Relaxed structures: R-3m As(0001) on C2/m AlNbO4(20-1)

7 cells of As(0001) on 3 of AlNbO4(20-1), with [1-210] along [010]; the film is strained by −0.3% and −3.0% in the plane and +3.7% along its normal. The learned potential PET-MAD placed the film on the substrate, for up to three pairs of terminations. DFT then relaxed up to 6 Å on each side of the interface, with the rest of the substrate held and the rest of the film rigid, and the same atoms of each slab alone.

The interface (Al24As56Nb24O96), relaxed in r2SCAN+rVV10:
200
Lattice="3.7549 0 0 -1.8774 22.1509 0 0 0 50.4" pbc="T T F"
O 0.001 5.112 6.807
O 1.878 12.496 6.807
O 0.001 19.879 6.807
Nb 1.879 5.038 7.527
Nb 0.001 12.422 7.527
Nb 1.879 19.805 7.527
O 1.877 3.496 8.423
O 0 10.88 8.423
O 1.877 18.263 8.423
O 1.874 6.371 8.689
O -0.003 13.755 8.689
O 1.874 21.138 8.689
O 0 1.669 9.356
O 1.877 9.052 9.356
O 0 16.436 9.356
Al 1.877 2.072 9.576
Al 0 9.456 9.576
Al 1.877 16.839 9.576
Al 0.001 0.053 10.256
Al 1.879 7.437 10.256
Al 0.001 14.821 10.256
O 1.878 0.377 10.455
O 0 7.761 10.455
O 1.878 15.144 10.455
O 1.877 2.94 11.164
O 1.877 5.833 11.209
O 0 10.323 11.164
O -0.001 13.217 11.209
O 1.877 17.707 11.164
O 1.877 20.6 11.209
O 0 0.974 12.047
O 1.877 8.357 12.047
O 0 15.741 12.047
Nb 1.878 4.42 12.305
Nb 0 11.804 12.305
Nb 1.878 19.187 12.305
Nb 1.877 1.071 12.596
Nb 0 8.455 12.596
Nb 1.877 15.838 12.596
O 0 4.503 12.866
O 1.877 11.887 12.866
O 0 19.27 12.866
O 1.877 2.557 13.723
O 0 7.04 13.693
O 0 9.941 13.723
O 1.877 14.423 13.693
O 1.877 17.324 13.723
O 0 21.807 13.693
O 1.877 5.062 14.396
O 0 12.446 14.396
O 1.877 19.829 14.396
Al 0 5.431 14.572
Al 1.877 12.815 14.572
Al 0 20.198 14.572
Al 1.877 3.363 15.38
Al 0 10.747 15.38
Al 1.877 18.131 15.38
O 0 3.732 15.556
O 1.877 11.116 15.556
O 0 18.499 15.556
O 0 6.237 16.229
O 1.877 13.621 16.229
O 0 21.004 16.229
O 1.877 1.754 16.258
O 0 9.138 16.258
O 1.877 16.522 16.258
O 1.877 4.29 17.087
O 0 11.674 17.087
O 1.877 19.058 17.087
Nb 1.877 0.342 17.362
Nb 0 7.725 17.362
Nb 1.877 15.109 17.362
Nb 0 4.408 17.639
Nb 1.877 11.792 17.639
Nb 0 19.175 17.639
O 0 0.459 17.914
O 1.877 7.843 17.914
O 0 15.226 17.914
O 0 2.995 18.743
O 1.877 10.379 18.743
O 0 17.762 18.743
O 0 5.896 18.772
O 1.877 13.28 18.772
O 0 20.663 18.772
O 1.877 1.018 19.445
O 0 8.401 19.445
O 1.877 15.785 19.445
Al 0 1.386 19.621
Al 1.877 8.77 19.621
Al 0 16.154 19.621
Al 0 6.702 20.429
Al 1.877 14.086 20.429
Al 0 21.47 20.429
O 1.877 7.071 20.605
O 0 14.455 20.605
O 1.877 21.839 20.605
O 0 2.193 21.279
O 0 5.094 21.308
O 1.877 9.576 21.279
O 1.877 12.477 21.308
O 0 16.96 21.279
O 0 19.861 21.308
O 1.878 0.245 22.133
O 0.002 7.629 22.132
O 1.875 15.014 22.132
Nb 0.02 3.682 22.408
Nb 1.846 11.067 22.411
Nb 0.017 18.449 22.41
Nb 0.001 0.346 22.684
Nb 1.879 7.732 22.683
Nb -0.002 15.112 22.684
O 1.899 3.79 22.951
O -0.033 11.168 22.954
O 1.895 18.556 22.953
O 0.027 1.827 23.832
O 1.905 6.313 23.772
O 1.847 9.205 23.838
O -0.017 13.687 23.762
O 0.008 16.587 23.84
O 1.87 21.081 23.776
O 0.035 4.391 24.516
O 1.828 11.766 24.525
O 0.022 19.152 24.518
Al 1.909 4.715 24.722
Al -0.052 12.094 24.737
Al 1.907 19.481 24.732
Al 0.059 2.7 25.418
Al 1.822 10.072 25.429
Al 0.006 17.463 25.425
O 1.941 3.111 25.638
O -0.055 10.48 25.644
O 1.879 17.873 25.645
O 1.772 5.764 26.289
O -0.127 13.165 26.279
O -1.624 20.531 26.287
O 0.212 1.292 26.565
O 1.759 8.656 26.587
O -0.072 16.064 26.599
Nb -1.546 21.883 27.431
Nb 1.716 7.091 27.455
Nb -0.141 14.495 27.452
O -0.184 7.063 28.134
O 1.713 14.369 28.101
O 0.373 21.834 28.079
As 3.029 2.707 30.138
As 1.34 5.875 30.228
As -0.607 9.135 30.284
As 1.131 18.57 30.257
As 1.241 12.196 30.447
As -0.561 15.336 30.438
As -0.964 21.663 30.432
As 1.112 1.732 31.544
As 3.188 4.804 31.505
As 1.271 7.999 31.555
As -0.711 17.531 31.607
As 0.938 20.606 31.715
As -0.635 11.141 31.777
As 1.316 14.319 31.759
As 3.072 0.633 34.411
As 1.2 3.795 34.416
As 3.07 6.961 34.415
As 1.192 10.118 34.415
As -0.679 13.286 34.419
As 1.191 16.457 34.415
As -0.698 19.611 34.423
As 3.068 2.748 35.728
As 1.191 5.912 35.728
As -0.687 9.077 35.728
As 1.191 12.241 35.728
As -0.687 15.405 35.728
As 1.191 18.57 35.728
As -0.687 21.734 35.728
As 1.192 1.682 38.13
As 3.069 4.846 38.13
As 1.192 8.011 38.13
As -0.686 11.175 38.13
As 1.192 14.339 38.13
As -0.686 17.504 38.13
As 1.192 20.668 38.13
As 3.069 0.643 39.441
As 1.192 3.808 39.441
As 3.069 6.972 39.441
As 1.192 10.137 39.441
As -0.686 13.301 39.441
As 1.192 16.465 39.441
As -0.686 19.63 39.441
As 3.07 2.819 42.27
As 1.193 5.983 42.27
As -0.684 9.148 42.27
As 1.193 12.312 42.27
As -0.684 15.477 42.27
As 1.193 18.641 42.27
As -0.684 21.806 42.27
As 1.191 1.776 43.593
As 3.068 4.941 43.593
As 1.191 8.105 43.593
As -0.687 11.27 43.593
As 1.191 14.434 43.593
As -0.687 17.599 43.593
As 1.191 20.763 43.593

The strained slab of R-3m As(0001) alone (As56), relaxed in r2SCAN+rVV10:
56
Lattice="3.7549 0 0 -1.8774 22.1509 0 0 0 26.88" pbc="T T F"
As 3.086 2.706 6.797
As 1.208 5.871 6.797
As -0.669 9.036 6.797
As 1.209 12.2 6.798
As -0.669 15.364 6.797
As 1.208 18.529 6.797
As -0.669 21.693 6.797
As 1.207 1.657 8.129
As 3.084 4.821 8.129
As 1.208 7.985 8.129
As -0.67 11.15 8.129
As 1.208 14.315 8.129
As -0.67 17.479 8.128
As 1.207 20.643 8.129
As 3.086 0.659 10.912
As 1.208 3.824 10.913
As 3.086 6.988 10.913
As 1.208 10.153 10.913
As -0.669 13.317 10.913
As 1.208 16.481 10.913
As -0.669 19.646 10.913
As 3.084 2.777 12.225
As 1.206 5.941 12.225
As -0.671 9.106 12.225
As 1.207 12.27 12.225
As -0.671 15.434 12.225
As 1.207 18.599 12.225
As -0.671 21.763 12.225
As 1.207 1.711 14.628
As 3.085 4.875 14.628
As 1.208 8.04 14.628
As -0.67 11.204 14.628
As 1.207 14.368 14.628
As -0.67 17.533 14.628
As 1.207 20.697 14.628
As 3.085 0.672 15.938
As 1.207 3.837 15.938
As 3.085 7.001 15.938
As 1.208 10.166 15.938
As -0.67 13.33 15.938
As 1.207 16.494 15.938
As -0.67 19.659 15.938
As 3.086 2.848 18.768
As 1.209 6.012 18.768
As -0.669 9.177 18.768
As 1.209 12.341 18.768
As -0.669 15.506 18.768
As 1.209 18.67 18.768
As -0.669 21.835 18.768
As 1.206 1.805 20.091
As 3.084 4.97 20.091
As 1.206 8.134 20.091
As -0.671 11.299 20.091
As 1.206 14.463 20.091
As -0.671 17.628 20.091
As 1.207 20.792 20.091
